Relaxed structures: Au(111) on MgF2(110) (rutile structure)

The metal film is strained to fit the substrate, and the learned potential PET-MAD placed it. DFT then relaxed the substrate's upper half and the film's two nearest planes, with the rest of the film rigid.

The strained film alone (48 Au atoms), relaxed in r2SCAN+rVV10:
48
Lattice="-6.5114 3.0382 0 -6.5114 -9.1146 0 0 0 30.3264" pbc="T T F"
Au -7.554 -8.032 16.984
Au -5.93 -5.755 16.991
Au -8.645 -5.501 16.982
Au -11.354 -5.248 16.975
Au -4.297 -3.475 16.989
Au -7.013 -3.221 16.991
Au -9.727 -2.97 17.006
Au -2.676 -1.198 17
Au -5.388 -0.944 16.984
Au -8.1 -0.69 16.976
Au -3.754 1.336 17
Au -6.471 1.588 17
Au -6.146 -7.347 19.608
Au -8.859 -7.093 19.611
Au -4.519 -5.069 19.604
Au -7.231 -4.815 19.604
Au -9.944 -4.561 19.609
Au -2.89 -2.789 19.612
Au -5.604 -2.537 19.606
Au -8.316 -2.282 19.608
Au -1.262 -0.51 19.605
Au -3.975 -0.257 19.608
Au -6.688 -0.004 19.607
Au -5.061 2.274 19.603
Au -6.434 -8.931 22.15
Au -4.806 -6.652 22.15
Au -7.519 -6.399 22.15
Au -10.233 -6.146 22.15
Au -3.178 -4.374 22.15
Au -5.892 -4.12 22.15
Au -8.605 -3.867 22.15
Au -1.551 -2.095 22.15
Au -4.264 -1.842 22.15
Au -6.977 -1.589 22.15
Au -2.636 0.437 22.15
Au -5.349 0.69 22.15
Au -7.7 -8.003 24.517
Au -6.072 -5.724 24.517
Au -8.786 -5.471 24.517
Au -11.499 -5.218 24.517
Au -4.445 -3.445 24.517
Au -7.158 -3.192 24.517
Au -9.871 -2.939 24.517
Au -2.817 -1.167 24.517
Au -5.53 -0.913 24.517
Au -8.243 -0.66 24.517
Au -3.902 1.365 24.517
Au -6.615 1.618 24.517

The substrate's slab alone (48 F and 24 Mg atoms), relaxed in r2SCAN+rVV10:
72
Lattice="-6.5114 3.0382 0 -6.5114 -9.1146 0 0 0 30.3264" pbc="T T F"
F -9.766 -6.081 5.5
F -9.766 -3.042 5.5
F -3.255 -3.042 5.5
F -3.255 -0.004 5.5
Mg -9.764 -4.561 6.635
Mg -9.764 -1.523 6.635
Mg -3.253 -1.523 6.635
Mg -3.253 1.515 6.635
F -7.736 -7.599 6.669
F -11.793 -4.56 6.673
F -7.736 -4.56 6.669
F -5.281 -4.56 6.673
F -7.736 -1.522 6.669
F -5.281 -1.522 6.673
F -1.224 -1.522 6.669
F -5.281 1.516 6.673
Mg -6.509 -6.079 6.85
Mg -6.509 -3.041 6.85
Mg -6.509 -0.003 6.85
Mg -6.509 3.035 6.85
F -9.764 -6.079 8.052
F -9.764 -3.04 8.052
F -3.253 -3.04 8.052
F -3.253 -0.002 8.052
F -6.511 -6.077 8.767
F -6.511 -3.039 8.767
F -6.511 0 8.767
F -6.511 3.038 8.767
F -8.483 -7.596 10.04
Mg -6.511 -7.596 10.04
Mg -9.767 -6.076 10.04
F -11.052 -4.557 10.04
F -8.483 -4.557 10.04
Mg -6.511 -4.557 10.04
F -4.54 -4.557 10.04
Mg -9.767 -3.038 10.04
Mg -3.256 -3.038 10.04
F -8.483 -1.519 10.04
Mg -6.511 -1.519 10.04
F -4.54 -1.519 10.04
F -1.971 -1.519 10.04
Mg -3.256 0 10.04
Mg -6.511 1.519 10.04
F -4.54 1.519 10.04
F -6.511 -6.077 11.314
F -6.511 -3.039 11.314
F -6.511 0 11.314
F 0 0 11.314
F -9.764 -6.079 12.028
F -9.764 -3.04 12.028
F -3.253 -3.04 12.028
F -3.253 -0.002 12.028
Mg -6.507 -6.079 13.231
Mg -6.507 -3.041 13.231
Mg -6.507 -0.003 13.231
Mg -6.507 3.035 13.231
F -7.734 -7.598 13.411
F -11.792 -4.56 13.408
Mg -9.763 -4.562 13.445
F -7.734 -4.56 13.411
F -5.28 -4.56 13.408
Mg -9.763 -1.523 13.445
F -7.734 -1.522 13.411
F -5.28 -1.522 13.408
Mg -3.252 -1.523 13.445
F -1.223 -1.522 13.411
F -5.28 1.516 13.408
Mg -3.252 1.515 13.445
F -9.764 -6.081 14.579
F -9.764 -3.043 14.579
F -3.253 -3.043 14.579
F -3.253 -0.004 14.579

The strained film alone (48 Au atoms), relaxed in r2SCAN+rVV10:
48
Lattice="-6.5114 3.0382 0 -6.5114 -9.1146 0 0 0 30.3264" pbc="T T F"
Au -7.625 -8.056 16.424
Au -5.997 -5.777 16.424
Au -8.71 -5.524 16.424
Au -11.423 -5.271 16.424
Au -4.369 -3.499 16.424
Au -7.083 -3.246 16.424
Au -9.796 -2.992 16.424
Au -2.742 -1.22 16.424
Au -5.455 -0.967 16.424
Au -8.168 -0.714 16.424
Au -3.827 1.312 16.424
Au -6.54 1.565 16.424
Au -6.168 -7.37 19.062
Au -8.881 -7.117 19.062
Au -4.54 -5.091 19.062
Au -7.253 -4.838 19.062
Au -9.966 -4.585 19.062
Au -2.912 -2.812 19.062
Au -5.625 -2.559 19.062
Au -8.338 -2.306 19.062
Au -1.284 -0.534 19.062
Au -3.997 -0.281 19.062
Au -6.711 -0.027 19.062
Au -5.083 2.251 19.062
Au -7.454 -6.417 21.612
Au -10.167 -6.163 21.612
Au -12.88 -5.91 21.612
Au -5.826 -4.138 21.612
Au -8.539 -3.885 21.612
Au -11.252 -3.632 21.612
Au -4.198 -1.859 21.612
Au -6.911 -1.606 21.612
Au -9.624 -1.353 21.612
Au -2.57 0.419 21.612
Au -5.283 0.673 21.612
Au -7.996 0.926 21.612
Au -7.635 -8.02 23.979
Au -6.007 -5.741 23.979
Au -8.72 -5.488 23.979
Au -11.433 -5.235 23.979
Au -4.379 -3.463 23.979
Au -7.092 -3.21 23.979
Au -9.805 -2.956 23.979
Au -2.751 -1.184 23.979
Au -5.464 -0.931 23.979
Au -8.177 -0.678 23.979
Au -3.836 1.348 23.979
Au -6.549 1.601 23.979
